Relaxed structures: Immm Nb3B4(001) on Fm-3m Al(110)

9 cells of Nb3B4(001) on 8 of Al(110), with [310] along [1-1-2]; the film is strained by −1.5% and −2.5% in the plane and +1.1% along its normal. The learned potential PET-MAD placed the film on the substrate, for up to three pairs of terminations. DFT then relaxed up to 6 Å on each side of the interface, with the rest of the substrate held and the rest of the film rigid, and the same atoms of each slab alone.

The interface (72 Al, 72 B and 54 Nb atoms), relaxed in r2SCAN+rVV10:
198
Lattice="5.6254 7.9555 0 -5.6254 7.9555 0 0 0 40.32" pbc="T T F"
Al 0 0.001 7.37
Al -2.813 3.978 7.37
Al 0 3.978 7.37
Al 2.812 3.978 7.37
Al -2.813 7.956 7.37
Al 0 7.956 7.37
Al 2.812 7.956 7.37
Al 0 11.934 7.37
Al 1.405 1.988 8.69
Al -1.407 5.965 8.69
Al 1.405 5.965 8.69
Al 4.218 5.965 8.69
Al -1.407 9.943 8.69
Al 1.405 9.943 8.69
Al 4.218 9.943 8.69
Al 1.406 13.921 8.69
Al -2.812 3.976 10.162
Al 0.001 3.976 10.162
Al -5.624 7.954 10.162
Al -2.812 7.954 10.162
Al 0.001 7.954 10.162
Al 2.814 7.954 10.162
Al -2.812 11.932 10.162
Al 0.001 11.932 10.162
Al -1.405 1.987 11.532
Al -4.218 5.965 11.532
Al -1.405 5.965 11.532
Al 1.407 5.965 11.532
Al -4.218 9.943 11.532
Al -1.405 9.943 11.532
Al 1.407 9.943 11.532
Al -1.405 13.92 11.532
Al 0 0 12.972
Al -2.813 3.978 12.972
Al 0 3.978 12.972
Al 2.813 3.978 12.972
Al -2.813 7.956 12.972
Al 0 7.955 12.972
Al 2.813 7.956 12.972
Al 0 11.933 12.972
Al -1.437 5.955 14.341
Al 1.423 5.979 14.334
Al -4.21 9.919 14.432
Al 1.367 9.976 14.367
Al 4.229 9.879 14.481
Al -1.415 10.009 14.541
Al -1.41 13.907 14.513
Al 1.392 13.886 14.485
Al 0.018 3.913 15.743
Al -0.12 7.968 15.825
Al -2.965 7.912 15.903
Al 2.778 8.025 15.91
Al 2.777 11.865 15.886
Al 5.549 7.899 15.972
Al -2.758 11.926 15.95
Al 0.041 12.264 16.324
Al -1.532 5.919 16.988
Al 1.202 5.918 16.965
Al 1.244 9.963 17.035
Al -1.133 2.182 17.388
Al 3.986 6.064 17.44
Al -1.789 9.79 17.405
Al 1.421 3.309 18.202
Al -4.38 8.694 18.18
Al 0.704 13.484 18.956
Al -0.569 4.817 19.145
Al -2.347 7.277 19.106
Al 4.385 8.146 19.129
Al 2.538 11.018 19.08
Al -1.717 11.855 19.117
Al 1.939 6.567 19.247
Al 0.112 9.011 19.16
Nb -0.841 2.49 20.72
Nb -2.148 9.573 20.742
Nb 1.631 4.269 20.811
Nb -2.756 5.141 20.837
Nb 4.143 6.026 20.822
Nb -4.613 7.777 20.774
Nb 0.389 11.342 20.847
Nb -0.242 6.929 20.887
Nb 2.26 8.704 20.871
B 1.318 2.049 21.623
B -0.555 4.703 21.631
B -2.437 7.359 21.626
B 4.453 8.248 21.62
B 0.053 9.145 21.632
B 2.588 10.894 21.627
B -1.807 11.77 21.623
B 0.695 13.546 21.646
B 1.952 6.474 21.651
B 0.071 1.171 22.508
B -1.789 3.81 22.516
B 0.7 5.583 22.549
B -3.684 6.479 22.537
B 3.204 7.358 22.544
B -1.201 8.264 22.526
B 1.319 10.019 22.549
B -3.056 10.888 22.517
B -0.557 12.66 22.541
Nb 0.386 3.376 23.457
Nb 2.888 5.141 23.468
Nb -1.496 6.032 23.475
Nb 1.006 7.805 23.471
Nb -3.374 8.686 23.455
Nb 3.519 9.568 23.465
Nb -0.877 10.457 23.464
Nb 1.637 12.22 23.467
Nb -0.243 14.878 23.465
B 0.069 1.171 24.379
B -1.802 3.821 24.382
B 0.695 5.588 24.385
B -3.681 6.476 24.384
B 3.195 7.36 24.385
B -1.185 8.246 24.383
B 1.32 10.013 24.385
B -3.055 10.892 24.38
B -0.554 12.661 24.386
B 1.32 2.054 25.332
B -0.554 4.704 25.336
B 1.946 6.475 25.336
B -2.432 7.361 25.336
B 4.446 8.243 25.335
B 0.067 9.129 25.337
B 2.573 10.894 25.336
B -1.805 11.777 25.337
B 0.695 13.546 25.335
Nb -0.868 2.497 26.106
Nb 1.632 4.265 26.106
Nb -2.743 5.149 26.106
Nb 4.133 6.033 26.106
Nb -0.243 6.917 26.106
Nb -4.618 7.801 26.106
Nb 2.257 8.684 26.106
Nb -2.118 9.568 26.106
Nb 0.382 11.336 26.106
Nb 1.32 2.055 27.952
Nb -0.556 4.707 27.952
Nb 1.945 6.475 27.952
Nb -2.431 7.359 27.952
Nb 4.445 8.243 27.952
Nb 0.069 9.127 27.952
Nb 2.57 10.895 27.952
Nb -1.806 11.779 27.952
Nb 0.695 13.547 27.952
B -0.869 2.497 28.698
B 1.631 4.265 28.698
B -2.744 5.149 28.698
B 4.131 6.033 28.698
B -0.244 6.917 28.698
B -4.619 7.801 28.698
B 2.256 8.685 28.698
B -2.119 9.569 28.698
B 0.381 11.337 28.698
B 0.381 3.38 29.652
B 2.881 5.148 29.652
B -1.494 6.032 29.652
B 1.006 7.8 29.652
B -3.37 8.684 29.652
B 3.506 9.568 29.652
B -0.869 10.452 29.652
B 1.631 12.22 29.652
B -0.244 14.872 29.652
Nb 0.07 1.17 30.56
Nb -1.805 3.822 30.56
Nb 0.695 5.59 30.56
Nb -3.681 6.474 30.56
Nb 3.195 7.358 30.56
Nb -1.18 8.242 30.56
Nb 1.32 10.01 30.56
Nb -3.055 10.894 30.56
Nb -0.555 12.661 30.56
B 0.382 3.379 31.476
B 2.882 5.147 31.476
B -1.493 6.031 31.476
B 1.007 7.799 31.476
B -3.368 8.683 31.476
B 3.507 9.567 31.476
B -0.868 10.451 31.476
B 1.632 12.219 31.476
B -0.243 14.87 31.476
B -0.869 2.495 32.412
B 1.631 4.263 32.412
B -2.744 5.146 32.412
B 4.132 6.03 32.412
B -0.244 6.914 32.412
B -4.619 7.798 32.412
B 2.257 8.682 32.412
B -2.119 9.566 32.412
B 0.381 11.334 32.412
Nb 1.319 2.054 33.143
Nb -0.556 4.706 33.143
Nb 1.944 6.474 33.143
Nb -2.431 7.358 33.143
Nb 4.444 8.242 33.143
Nb 0.069 9.126 33.143
Nb 2.569 10.894 33.143
Nb -1.806 11.778 33.143
Nb 0.694 13.546 33.143

The strained slab of Immm Nb3B4(001) alone (72 B and 54 Nb atoms), relaxed in r2SCAN+rVV10:
126
Lattice="5.6254 7.9555 0 -5.6254 7.9555 0 0 0 25.6" pbc="T T F"
Nb -0.879 2.488 6.627
Nb 1.621 4.255 6.627
Nb -2.754 5.139 6.627
Nb 4.122 6.023 6.627
Nb -0.254 6.907 6.627
Nb -4.629 7.791 6.627
Nb 2.246 8.675 6.627
Nb -2.129 9.559 6.627
Nb 0.371 11.327 6.627
B 1.309 2.046 7.381
B -0.566 4.697 7.381
B 1.934 6.465 7.381
B -2.441 7.349 7.381
B 4.434 8.233 7.381
B 0.059 9.117 7.381
B 2.559 10.885 7.381
B -1.816 11.769 7.381
B 0.684 13.537 7.381
B 0.059 1.161 8.276
B -1.816 3.813 8.276
B 0.684 5.581 8.276
B -3.691 6.465 8.276
B 3.184 7.349 8.276
B -1.191 8.233 8.276
B 1.309 10.001 8.276
B -3.066 10.885 8.276
B -0.566 12.653 8.276
Nb 0.371 3.371 9.232
Nb 2.872 5.139 9.232
Nb -1.504 6.023 9.232
Nb 0.997 7.791 9.232
Nb -3.379 8.675 9.232
Nb 3.497 9.559 9.232
Nb -0.879 10.443 9.232
Nb 1.622 12.211 9.232
Nb -0.254 14.863 9.232
B 0.059 1.162 10.154
B -1.816 3.813 10.154
B 0.684 5.581 10.154
B -3.691 6.465 10.154
B 3.184 7.349 10.154
B -1.191 8.233 10.154
B 1.309 10.001 10.154
B -3.066 10.885 10.154
B -0.566 12.653 10.154
B 1.309 2.046 11.101
B -0.566 4.697 11.101
B 1.934 6.465 11.101
B -2.441 7.349 11.101
B 4.434 8.233 11.101
B 0.059 9.117 11.101
B 2.559 10.885 11.101
B -1.816 11.769 11.101
B 0.684 13.537 11.101
Nb -0.879 2.487 11.877
Nb 1.621 4.255 11.877
Nb -2.754 5.139 11.877
Nb 4.122 6.023 11.877
Nb -0.254 6.907 11.877
Nb -4.629 7.791 11.877
Nb 2.246 8.675 11.877
Nb -2.129 9.559 11.877
Nb 0.371 11.327 11.877
Nb 1.309 2.046 13.722
Nb -0.567 4.698 13.722
Nb 1.934 6.466 13.722
Nb -2.442 7.35 13.722
Nb 4.434 8.234 13.722
Nb 0.058 9.118 13.722
Nb 2.559 10.886 13.722
Nb -1.817 11.769 13.722
Nb 0.683 13.537 13.722
B -0.88 2.488 14.469
B 1.62 4.256 14.469
B -2.755 5.14 14.469
B 4.12 6.024 14.469
B -0.255 6.908 14.469
B -4.63 7.792 14.469
B 2.245 8.676 14.469
B -2.13 9.56 14.469
B 0.37 11.327 14.469
B 0.37 3.371 15.422
B 2.87 5.139 15.422
B -1.506 6.023 15.422
B 0.995 7.791 15.422
B -3.381 8.675 15.422
B 3.495 9.559 15.422
B -0.88 10.443 15.422
B 1.62 12.211 15.422
B -0.255 14.862 15.422
Nb 0.059 1.161 16.331
Nb -1.816 3.813 16.331
Nb 0.684 5.58 16.331
Nb -3.692 6.464 16.331
Nb 3.184 7.348 16.331
Nb -1.191 8.232 16.331
Nb 1.309 10 16.331
Nb -3.067 10.884 16.331
Nb -0.566 12.652 16.331
B 0.371 3.37 17.247
B 2.871 5.138 17.247
B -1.504 6.022 17.247
B 0.996 7.789 17.247
B -3.379 8.673 17.247
B 3.496 9.557 17.247
B -0.879 10.441 17.247
B 1.621 12.209 17.247
B -0.254 14.861 17.247
B -0.88 2.485 18.182
B 1.621 4.253 18.182
B -2.755 5.137 18.182
B 4.121 6.021 18.182
B -0.255 6.905 18.182
B -4.63 7.789 18.182
B 2.246 8.673 18.182
B -2.13 9.557 18.182
B 0.37 11.325 18.182
Nb 1.308 2.045 18.913
Nb -0.567 4.697 18.913
Nb 1.933 6.465 18.913
Nb -2.442 7.349 18.913
Nb 4.433 8.232 18.913
Nb 0.058 9.116 18.913
Nb 2.558 10.884 18.913
Nb -1.817 11.768 18.913
Nb 0.683 13.536 18.913
